Relaxed structures: Ca2Co4B4ON

A uniaxial stress strained Ca2Co4B4ON along [100]. Positive strain is tensile. Indices refer to the conventional cell of the ordered crystal (Cmmm). On the tetragonal axes of the simpler crystal in which O and N aren't told apart, [100] is of the type <110>. The atoms and the rest of the lattice relaxed, so that the only stress is the imposed one.

Ca2Co4B4ON (Cmmm), relaxed in r2SCAN:
{"group": "Cmmm", "cell": {"a": 4.879, "b": 10.319, "c": 4.878}, "sites": [["B", "4i", 0, 0.3485, 0], ["B", "4j", 0, 0.1401, 0.5], ["Ca", "2a", 0, 0, 0], ["Ca", "2c", 0, 0.5, 0.5], ["Co", "8m", 0.25, 0.25, 0.2524], ["N", "2d", 0, 0, 0.5], ["O", "2b", 0, 0.5, 0]]}

Ca2Co4B4ON (Cmmm), relaxed in r2SCAN+rVV10:
{"group": "Cmmm", "cell": {"a": 4.865, "b": 10.307, "c": 4.864}, "sites": [["B", "4i", 0, 0.3488, 0], ["B", "4j", 0, 0.1401, 0.5], ["Ca", "2a", 0, 0, 0], ["Ca", "2c", 0, 0.5, 0.5], ["Co", "8m", 0.25, 0.25, 0.2524], ["N", "2d", 0, 0, 0.5], ["O", "2b", 0, 0.5, 0]]}

Ca2Co4B4ON (Cmmm), -2.4% uniaxial strain along [100], relaxed in r2SCAN:
{"group": "Cmmm", "cell": {"a": 4.762, "b": 10.39, "c": 4.894}, "sites": [["B", "4i", 0, 0.3492, 0], ["B", "4j", 0, 0.1393, 0.5], ["Ca", "2a", 0, 0, 0], ["Ca", "2c", 0, 0.5, 0.5], ["Co", "8m", 0.25, 0.25, 0.2525], ["N", "2d", 0, 0, 0.5], ["O", "2b", 0, 0.5, 0]]}

Ca2Co4B4ON (Cmmm), -2.4% uniaxial strain along [100], relaxed in PBEsol:
{"group": "Cmmm", "cell": {"a": 4.745, "b": 10.335, "c": 4.874}, "sites": [["B", "4i", 0, 0.3507, 0], ["B", "4j", 0, 0.1396, 0.5], ["Ca", "2a", 0, 0, 0], ["Ca", "2c", 0, 0.5, 0.5], ["Co", "8m", 0.25, 0.25, 0.2523], ["N", "2d", 0, 0, 0.5], ["O", "2b", 0, 0.5, 0]]}

Ca2Co4B4ON (Cmmm), -2.4% uniaxial strain along [100], relaxed in r2SCAN+rVV10:
{"group": "Cmmm", "cell": {"a": 4.748, "b": 10.377, "c": 4.88}, "sites": [["B", "4i", 0, 0.3495, 0], ["B", "4j", 0, 0.1394, 0.5], ["Ca", "2a", 0, 0, 0], ["Ca", "2c", 0, 0.5, 0.5], ["Co", "8m", 0.25, 0.25, 0.2525], ["N", "2d", 0, 0, 0.5], ["O", "2b", 0, 0.5, 0]]}

Ca2Co4B4ON (Cmmm), -1.2% uniaxial strain along [100], relaxed in r2SCAN:
{"group": "Cmmm", "cell": {"a": 4.82, "b": 10.356, "c": 4.886}, "sites": [["B", "4i", 0, 0.3489, 0], ["B", "4j", 0, 0.1397, 0.5], ["Ca", "2a", 0, 0, 0], ["Ca", "2c", 0, 0.5, 0.5], ["Co", "8m", 0.25, 0.25, 0.2524], ["N", "2d", 0, 0, 0.5], ["O", "2b", 0, 0.5, 0]]}

Ca2Co4B4ON (Cmmm), -1.2% uniaxial strain along [100], relaxed in PBEsol:
{"group": "Cmmm", "cell": {"a": 4.804, "b": 10.297, "c": 4.867}, "sites": [["B", "4i", 0, 0.3504, 0], ["B", "4j", 0, 0.14, 0.5], ["Ca", "2a", 0, 0, 0], ["Ca", "2c", 0, 0.5, 0.5], ["Co", "8m", 0.25, 0.25, 0.2523], ["N", "2d", 0, 0, 0.5], ["O", "2b", 0, 0.5, 0]]}

Ca2Co4B4ON (Cmmm), -1.2% uniaxial strain along [100], relaxed in r2SCAN+rVV10:
{"group": "Cmmm", "cell": {"a": 4.807, "b": 10.343, "c": 4.872}, "sites": [["B", "4i", 0, 0.3492, 0], ["B", "4j", 0, 0.1397, 0.5], ["Ca", "2a", 0, 0, 0], ["Ca", "2c", 0, 0.5, 0.5], ["Co", "8m", 0.25, 0.25, 0.2525], ["N", "2d", 0, 0, 0.5], ["O", "2b", 0, 0.5, 0]]}

Ca2Co4B4ON (Cmmm), +1.2% uniaxial strain along [100], relaxed in r2SCAN:
{"group": "Cmmm", "cell": {"a": 4.938, "b": 10.282, "c": 4.872}, "sites": [["B", "4i", 0, 0.3482, 0], ["B", "4j", 0, 0.1404, 0.5], ["Ca", "2a", 0, 0, 0], ["Ca", "2c", 0, 0.5, 0.5], ["Co", "8m", 0.25, 0.25, 0.2523], ["N", "2d", 0, 0, 0.5], ["O", "2b", 0, 0.5, 0]]}

Ca2Co4B4ON (Cmmm), +1.2% uniaxial strain along [100], relaxed in PBEsol:
{"group": "Cmmm", "cell": {"a": 4.92, "b": 10.219, "c": 4.856}, "sites": [["B", "4i", 0, 0.3496, 0], ["B", "4j", 0, 0.1409, 0.5], ["Ca", "2a", 0, 0, 0], ["Ca", "2c", 0, 0.5, 0.5], ["Co", "8m", 0.25, 0.25, 0.2521], ["N", "2d", 0, 0, 0.5], ["O", "2b", 0, 0.5, 0]]}

Ca2Co4B4ON (Cmmm), +1.2% uniaxial strain along [100], relaxed in r2SCAN+rVV10:
{"group": "Cmmm", "cell": {"a": 4.924, "b": 10.269, "c": 4.858}, "sites": [["B", "4i", 0, 0.3485, 0], ["B", "4j", 0, 0.1405, 0.5], ["Ca", "2a", 0, 0, 0], ["Ca", "2c", 0, 0.5, 0.5], ["Co", "8m", 0.25, 0.25, 0.2523], ["N", "2d", 0, 0, 0.5], ["O", "2b", 0, 0.5, 0]]}

Ca2Co4B4ON (Cmmm), +2.4% uniaxial strain along [100], relaxed in r2SCAN:
{"group": "Cmmm", "cell": {"a": 4.996, "b": 10.243, "c": 4.866}, "sites": [["B", "4i", 0, 0.3478, 0], ["B", "4j", 0, 0.1409, 0.5], ["Ca", "2a", 0, 0, 0], ["Ca", "2c", 0, 0.5, 0.5], ["Co", "8m", 0.25, 0.25, 0.2522], ["N", "2d", 0, 0, 0.5], ["O", "2b", 0, 0.5, 0]]}

Ca2Co4B4ON (Cmmm), +2.4% uniaxial strain along [100], relaxed in PBEsol:
{"group": "Cmmm", "cell": {"a": 4.979, "b": 10.178, "c": 4.851}, "sites": [["B", "4i", 0, 0.3492, 0], ["B", "4j", 0, 0.1414, 0.5], ["Ca", "2a", 0, 0, 0], ["Ca", "2c", 0, 0.5, 0.5], ["Co", "8m", 0.25, 0.25, 0.252], ["N", "2d", 0, 0, 0.5], ["O", "2b", 0, 0.5, 0]]}

Ca2Co4B4ON (Cmmm), +2.4% uniaxial strain along [100], relaxed in r2SCAN+rVV10:
{"group": "Cmmm", "cell": {"a": 4.982, "b": 10.23, "c": 4.852}, "sites": [["B", "4i", 0, 0.3481, 0], ["B", "4j", 0, 0.1409, 0.5], ["Ca", "2a", 0, 0, 0], ["Ca", "2c", 0, 0.5, 0.5], ["Co", "8m", 0.25, 0.25, 0.2522], ["N", "2d", 0, 0, 0.5], ["O", "2b", 0, 0.5, 0]]}

Ca2Co4B4ON (Cmmm), +2.4% uniaxial strain along [100], relaxed in HSE06:
{"group": "Cmmm", "cell": {"a": 5.02, "b": 9.975, "c": 4.91}, "sites": [["B", "4i", 0, 0.3443, 0], ["B", "4j", 0, 0.1449, 0.5], ["Ca", "2a", 0, 0, 0], ["Ca", "2c", 0, 0.5, 0.5], ["Co", "8m", 0.25, 0.25, 0.2519], ["N", "2d", 0, 0, 0.5], ["O", "2b", 0, 0.5, 0]]}

Ca2Co4B4ON (Cmmm), +2.4% uniaxial strain along [100], other dimensions held, relaxed in r2SCAN:
{"group": "Cmmm", "cell": {"a": 4.996, "b": 10.319, "c": 4.878}, "sites": [["B", "4i", 0, 0.3477, 0], ["B", "4j", 0, 0.1403, 0.5], ["Ca", "2a", 0, 0, 0], ["Ca", "2c", 0, 0.5, 0.5], ["Co", "8m", 0.25, 0.25, 0.2523], ["N", "2d", 0, 0, 0.5], ["O", "2b", 0, 0.5, 0]]}

Ca2Co4B4ON (Cmmm), +2.4% uniaxial strain along [100], other dimensions held, relaxed in PBEsol:
{"group": "Cmmm", "cell": {"a": 4.979, "b": 10.259, "c": 4.861}, "sites": [["B", "4i", 0, 0.3492, 0], ["B", "4j", 0, 0.1407, 0.5], ["Ca", "2a", 0, 0, 0], ["Ca", "2c", 0, 0.5, 0.5], ["Co", "8m", 0.25, 0.25, 0.2521], ["N", "2d", 0, 0, 0.5], ["O", "2b", 0, 0.5, 0]]}

Ca2Co4B4ON (Cmmm), +2.4% uniaxial strain along [100], other dimensions held, relaxed in r2SCAN+rVV10:
{"group": "Cmmm", "cell": {"a": 4.982, "b": 10.307, "c": 4.864}, "sites": [["B", "4i", 0, 0.348, 0], ["B", "4j", 0, 0.1404, 0.5], ["Ca", "2a", 0, 0, 0], ["Ca", "2c", 0, 0.5, 0.5], ["Co", "8m", 0.25, 0.25, 0.2523], ["N", "2d", 0, 0, 0.5], ["O", "2b", 0, 0.5, 0]]}
